Relaxed point defects in K3Na2In4I9 (I4/mmm)

Each is one defect in a periodic cell, named by the atoms that it adds and removes. Nearby atoms may have rearranged, and its site needn't be the most stable one. Unless it was free, the lattice is the bulk crystal's, which may come from another functional.

One interstitial H atom (HI36In16K12Na8, charge +1), loosely relaxed in r2SCAN+rVV10:
73
Lattice="0 9.6934 0 9.6934 4.8467 0 2.4233 2.4233 -30.6119" pbc="T T T"
I 4.845 9.626 -30.511
I 9.72 9.611 -30.524
I 9.664 14.471 -30.505
H 4.843 4.755 -28.727
In 4.847 9.622 -27.151
I 2.546 2.512 -27.069
I 2.53 6.985 -27.064
I 7.146 7.026 -27.064
In 9.665 9.592 -27.149
I 7.162 12.245 -27.058
In 9.729 14.479 -27.144
In 4.855 4.777 -26.947
I 4.846 4.801 -24.075
I 4.845 9.66 -23.689
I 9.743 9.664 -23.711
I 9.651 14.508 -23.689
K 2.402 2.351 -23.522
K 2.405 7.276 -23.536
K 7.291 7.278 -23.531
K 7.298 12.043 -23.527
In 4.857 4.851 -20.192
In 4.856 9.702 -20.125
In 9.7 9.696 -20.136
In 9.711 14.548 -20.133
I 2.449 2.454 -20.006
I 2.443 7.256 -20.022
I 7.267 7.261 -20.025
I 7.28 12.156 -20.013
I 4.844 4.852 -17.011
Na 2.411 7.317 -16.89
Na 7.287 7.298 -16.889
I 9.7 9.695 -16.856
Na 7.287 12.099 -16.888
I 9.698 14.548 -16.851
Na 2.408 2.412 -16.849
I 4.85 9.693 -16.845
I 2.437 2.452 -13.777
Na 4.853 4.851 -13.768
I 7.248 7.248 -13.794
I 2.44 7.256 -13.799
I 7.26 12.131 -13.799
Na 4.842 9.693 -13.713
Na 9.699 9.701 -13.721
Na 9.686 14.541 -13.715
I 4.831 4.828 -10.607
I 4.831 9.677 -10.589
I 9.672 9.679 -10.593
I 9.687 14.523 -10.6
In 2.414 2.416 -10.426
In 2.414 7.253 -10.431
In 7.257 7.256 -10.426
In 7.255 12.109 -10.427
K 4.842 4.855 -7.063
K 4.84 9.695 -7.059
K 9.684 9.703 -7.056
K 9.685 14.539 -7.066
I 2.414 2.43 -6.969
I 2.415 7.276 -6.892
I 7.265 7.274 -6.894
I 7.255 12.122 -6.888
In 2.424 2.435 -3.647
I 4.837 4.854 -3.552
I 4.845 9.727 -3.557
I 9.698 9.697 -3.552
I 9.706 14.565 -3.566
In 2.424 7.281 -3.531
In 7.268 7.275 -3.537
In 7.271 12.129 -3.533
I 2.421 2.36 -0.366
K 4.838 4.791 -0.064
K 4.848 9.605 -0.067
K 9.69 9.636 -0.06
K 9.69 14.452 -0.076

One interstitial H atom (HI36In16K12Na8, charge -1), loosely relaxed in r2SCAN+rVV10:
73
Lattice="0 9.6934 0 9.6934 4.8467 0 2.4233 2.4233 -30.6119" pbc="T T T"
K 7.305 7.267 -30.593
I 4.816 9.686 -30.607
K 7.302 12.123 -30.573
K 2.47 2.559 -30.359
K 2.439 7.135 -30.361
H 2.471 4.86 -28.576
In 4.298 4.951 -27.594
In 10.333 9.588 -27.564
I 7.328 7.27 -27.171
In 5.104 9.698 -27.086
I 7.393 12.091 -27.146
In 9.577 14.547 -27.096
I 2.581 11.853 -26.852
I 2.42 7.551 -26.847
K 7.272 7.268 -23.722
K 7.27 12.122 -23.703
I 4.842 4.847 -23.553
I 4.859 9.694 -23.585
I 9.701 9.695 -23.571
I 9.69 14.542 -23.603
K 2.429 2.428 -23.489
K 2.425 7.268 -23.48
In 4.861 4.846 -20.191
In 4.869 9.687 -20.192
In 9.694 9.696 -20.203
In 9.684 14.533 -20.196
I 7.281 7.265 -20.084
I 7.275 12.114 -20.071
I 2.433 2.407 -19.997
I 2.429 7.281 -19.98
Na 2.427 2.441 -16.896
Na 2.42 7.259 -16.856
Na 7.272 7.269 -16.924
Na 7.278 12.115 -16.898
I 4.849 4.847 -16.763
I 4.855 9.687 -16.792
I 9.687 9.699 -16.767
I 9.676 14.521 -16.795
I 2.418 2.413 -13.811
I 7.277 7.268 -13.808
I 7.265 12.115 -13.756
Na 4.847 4.845 -13.7
I 2.415 7.287 -13.735
Na 4.846 9.693 -13.709
Na 9.684 9.693 -13.691
Na 9.689 14.536 -13.708
I 4.834 9.7 -10.552
In 2.408 2.425 -10.471
I 4.835 4.851 -10.546
In 7.265 7.275 -10.463
I 9.682 9.706 -10.523
I 9.682 14.536 -10.528
In 2.413 7.277 -10.384
In 7.262 12.12 -10.398
I 2.423 2.426 -7.116
I 7.272 7.269 -7.109
K 4.847 4.847 -6.993
K 4.848 9.695 -6.999
I 2.425 7.271 -6.921
K 9.696 9.697 -6.929
I 7.272 12.118 -6.933
K 9.696 14.537 -6.927
In 2.451 2.43 -3.601
In 7.294 7.276 -3.583
I 4.869 4.85 -3.509
I 4.872 9.697 -3.502
In 2.437 7.275 -3.366
I 9.725 9.705 -3.398
In 7.313 12.123 -3.375
I 9.732 14.55 -3.389
I 2.555 2.434 -0.391
I 7.194 7.258 -0.347
I 7.374 12.124 -0.017

One interstitial H atom (HI36In16K12Na8, atomic moments summing to 0.6 μB), loosely relaxed in r2SCAN+rVV10:
73
Lattice="0 9.6934 0 9.6934 4.8467 0 2.4233 2.4233 -30.6119" pbc="T T T"
I 4.838 9.636 -30.56
I 9.656 9.634 -30.575
I 9.728 14.484 -30.57
H 4.847 4.758 -28.72
I 2.47 2.429 -27.081
I 2.475 7.076 -27.077
I 7.205 7.105 -27.073
In 4.843 9.619 -27.124
In 9.656 9.613 -27.132
I 7.216 12.145 -27.074
In 9.72 14.471 -27.132
In 4.846 4.764 -26.886
I 4.846 9.663 -23.696
I 9.7 9.663 -23.706
I 9.694 14.513 -23.708
K 2.428 2.395 -23.571
K 2.426 7.244 -23.559
K 7.276 7.244 -23.558
K 7.275 12.088 -23.556
I 4.849 4.819 -23.456
In 4.863 9.696 -20.174
In 9.702 9.703 -20.178
In 9.703 14.543 -20.177
I 2.44 2.435 -20.056
In 4.864 4.857 -20.117
I 2.437 7.283 -20.031
I 7.289 7.284 -20.033
I 7.285 12.127 -20.032
Na 2.433 2.426 -16.944
Na 2.43 7.265 -16.889
Na 7.273 7.261 -16.888
I 9.694 9.696 -16.851
Na 7.276 12.115 -16.89
I 9.692 14.525 -16.853
I 4.856 4.858 -16.788
I 4.862 9.684 -16.843
I 2.418 2.42 -13.885
I 2.412 7.28 -13.773
I 7.276 7.276 -13.774
I 7.273 12.113 -13.775
Na 4.84 4.842 -13.707
Na 4.842 9.703 -13.724
Na 9.694 9.7 -13.725
Na 9.692 14.55 -13.727
In 2.409 2.414 -10.552
I 4.84 4.847 -10.576
I 4.839 9.676 -10.589
I 9.677 9.696 -10.582
I 9.674 14.519 -10.587
In 2.413 7.263 -10.422
In 7.266 7.261 -10.424
In 7.256 12.106 -10.424
I 2.412 2.422 -7.252
K 4.837 9.694 -7.051
K 4.837 4.846 -7.04
K 9.684 9.694 -7.043
K 9.683 14.539 -7.047
I 2.417 7.272 -6.899
I 7.264 7.271 -6.904
I 7.261 12.12 -6.901
In 2.424 2.425 -3.8
I 4.849 4.859 -3.535
In 2.423 7.271 -3.486
In 7.27 7.269 -3.491
I 4.86 9.688 -3.541
I 9.687 9.703 -3.537
In 7.269 12.115 -3.491
I 9.689 14.533 -3.543
I 2.418 2.377 -0.698
K 0.023 4.748 -0.008
K 4.815 4.749 -0.01
K 0.029 9.682 -0.013
K 4.814 9.68 -0.013
